Relaxed structures: Fm-3m SrTe(100) on P21/c Ba3As14(001)

4 cells of SrTe(100) on 1 of Ba3As14(001), with [001] along [100]; the film is strained by +3.0% and +2.4% in the plane and −0.7% along its normal. The learned potential PET-MAD placed the film on the substrate, for up to three pairs of terminations. DFT then relaxed up to 6 Å on each side of the interface, with the rest of the substrate held and the rest of the film rigid, and the same atoms of each slab alone.

The interface (70 As, 15 Ba, 24 Sr and 24 Te atoms), relaxed in r2SCAN+rVV10:
133
Lattice="6.8782 0 0 0 13.6813 0 0 0 60.48" pbc="T T F"
As 2.938 2.394 6.775
As 4.498 4.131 7.025
As 4.128 0.272 7.097
As 6.38 0.873 7.384
As 6.065 3.023 8.471
As 2.968 1.213 9.066
Ba 2.201 4.527 9.343
As 4.574 2.401 10.337
Ba 0.149 0.08 10.509
As 2.186 11.069 10.807
As 3.774 12.559 11.795
As 0.848 3.049 11.925
As 6.142 4.858 11.95
Ba 4.745 9.083 12.129
As 2.92 6.112 12.314
As 0.65 6.886 12.395
As 0.808 10.695 12.772
As 2.565 3.901 13.377
As 2.634 0.049 13.713
As 0.395 12.864 13.816
As 4.06 11.727 14.189
Ba 5.495 2.136 14.299
As 6.44 5.762 14.306
As 2.517 9.876 14.264
As 1.138 4.287 15.324
Ba 3.391 6.841 15.584
As 5.644 9.394 15.843
As 4.265 3.805 16.903
As 0.342 7.919 16.861
Ba 1.287 11.545 16.868
As 2.722 1.954 16.978
As 6.387 0.817 17.351
As 4.148 13.632 17.454
As 4.247 9.832 17.802
As 5.991 2.991 18.399
As 6.089 6.791 18.747
As 3.85 7.658 18.85
As 0.637 8.795 19.223
As 3.017 1.078 19.34
Ba 2.072 4.705 19.332
As 5.972 10.646 19.298
As 4.593 2.554 20.358
Ba 6.846 0 20.617
As 2.221 11.128 20.877
As 0.842 3.035 21.937
Ba 4.742 8.977 21.902
As 3.797 12.603 21.895
As 6.177 4.887 22.012
As 2.964 6.024 22.385
As 0.725 6.89 22.488
As 0.824 10.69 22.835
As 2.567 3.85 23.433
As 2.666 0.049 23.78
As 0.427 12.864 23.883
As 2.549 9.876 24.331
As 4.092 11.727 24.256
Ba 5.527 2.136 24.366
As 6.472 5.762 24.373
As 1.17 4.287 25.391
Ba 3.423 6.841 25.651
As 5.676 9.394 25.91
As 0.374 7.919 26.928
Ba 1.319 11.545 26.936
As 2.754 1.954 27.045
As 4.297 3.805 26.97
As 6.419 0.817 27.418
As 4.166 0.002 27.639
As 4.243 9.775 27.856
As 6.043 3.001 28.418
As 6.142 6.802 28.827
As 3.87 7.575 28.897
Ba 2.073 4.63 29.127
As 0.66 8.837 29.277
As 5.971 10.673 29.279
As 3.102 1.173 29.541
As 4.705 2.713 30.42
As 2.141 11.22 30.788
Ba 6.675 13.621 30.804
Ba 4.638 9.184 31.864
As 3.701 12.582 31.988
As 0.729 10.559 32.717
As 0.239 12.637 33.853
As 2.479 13.442 33.999
As 2.395 9.555 34.115
As 3.787 11.462 34.445
Te 5.982 1.818 37
Te 2.499 5.216 37.018
Te 5.881 8.621 36.974
Sr 6.043 12.066 37.062
Sr 2.547 1.816 37.163
Sr 5.937 5.217 37.212
Sr 2.436 8.639 37.181
Te 2.587 12.095 37.332
Te 2.525 1.82 40.433
Sr 5.964 1.787 40.378
Sr 2.506 5.226 40.396
Te 5.946 5.229 40.438
Te 2.491 8.635 40.45
Sr 5.928 8.664 40.375
Te 5.989 12.064 40.416
Sr 2.545 12.064 40.516
Sr 2.517 1.807 43.742
Te 5.956 1.807 43.742
Te 2.517 5.227 43.742
Sr 5.956 5.227 43.742
Sr 2.517 8.647 43.742
Te 5.956 8.647 43.742
Te 2.517 12.068 43.742
Sr 5.956 12.068 43.742
Te 2.517 1.807 47.06
Sr 5.956 1.807 47.06
Sr 2.517 5.227 47.06
Te 5.956 5.227 47.06
Te 2.517 8.647 47.06
Sr 5.956 8.647 47.06
Sr 2.517 12.068 47.06
Te 5.956 12.068 47.06
Te 5.959 1.811 50.346
Te 2.52 5.231 50.346
Te 5.959 8.652 50.346
Te 2.52 12.072 50.346
Sr 2.526 1.812 50.386
Sr 5.965 5.232 50.386
Sr 2.526 8.653 50.386
Sr 5.965 12.073 50.386
Sr 5.96 1.81 53.578
Sr 2.521 5.23 53.578
Sr 5.96 8.65 53.578
Sr 2.521 12.071 53.578
Te 2.519 1.812 53.7
Te 5.958 5.232 53.7
Te 2.519 8.652 53.7
Te 5.958 12.073 53.7

The strained slab of Fm-3m SrTe(100) alone (24 Sr and 24 Te atoms), relaxed in r2SCAN+rVV10:
48
Lattice="6.8782 0 0 0 13.6813 0 0 0 30.24" pbc="T T F"
Te 5.928 1.814 6.822
Te 2.489 5.234 6.822
Te 5.928 8.654 6.822
Te 2.489 12.075 6.822
Sr 2.49 1.811 6.943
Sr 5.929 5.231 6.943
Sr 2.49 8.652 6.943
Sr 5.929 12.072 6.943
Sr 5.928 1.81 10.134
Sr 2.489 5.231 10.134
Sr 5.928 8.651 10.134
Sr 2.489 12.071 10.134
Te 2.488 1.812 10.175
Te 5.928 5.233 10.175
Te 2.488 8.653 10.175
Te 5.928 12.073 10.175
Sr 2.486 1.809 13.46
Te 5.926 1.809 13.46
Te 2.486 5.229 13.46
Sr 5.926 5.229 13.46
Sr 2.486 8.649 13.46
Te 5.926 8.649 13.46
Te 2.486 12.07 13.46
Sr 5.926 12.07 13.46
Te 2.486 1.809 16.778
Sr 5.926 1.809 16.778
Sr 2.486 5.229 16.778
Te 5.926 5.229 16.778
Te 2.486 8.649 16.778
Sr 5.926 8.649 16.778
Sr 2.486 12.07 16.778
Te 5.926 12.07 16.778
Sr 2.495 1.814 20.105
Te 5.928 1.813 20.064
Te 2.489 5.233 20.064
Sr 5.935 5.234 20.105
Sr 2.495 8.655 20.105
Te 5.928 8.654 20.064
Te 2.489 12.074 20.064
Sr 5.935 12.075 20.105
Sr 5.93 1.812 23.296
Sr 2.491 5.232 23.296
Sr 5.93 8.653 23.296
Sr 2.491 12.073 23.296
Te 2.489 1.814 23.418
Te 5.928 5.234 23.418
Te 2.489 8.654 23.418
Te 5.928 12.075 23.418
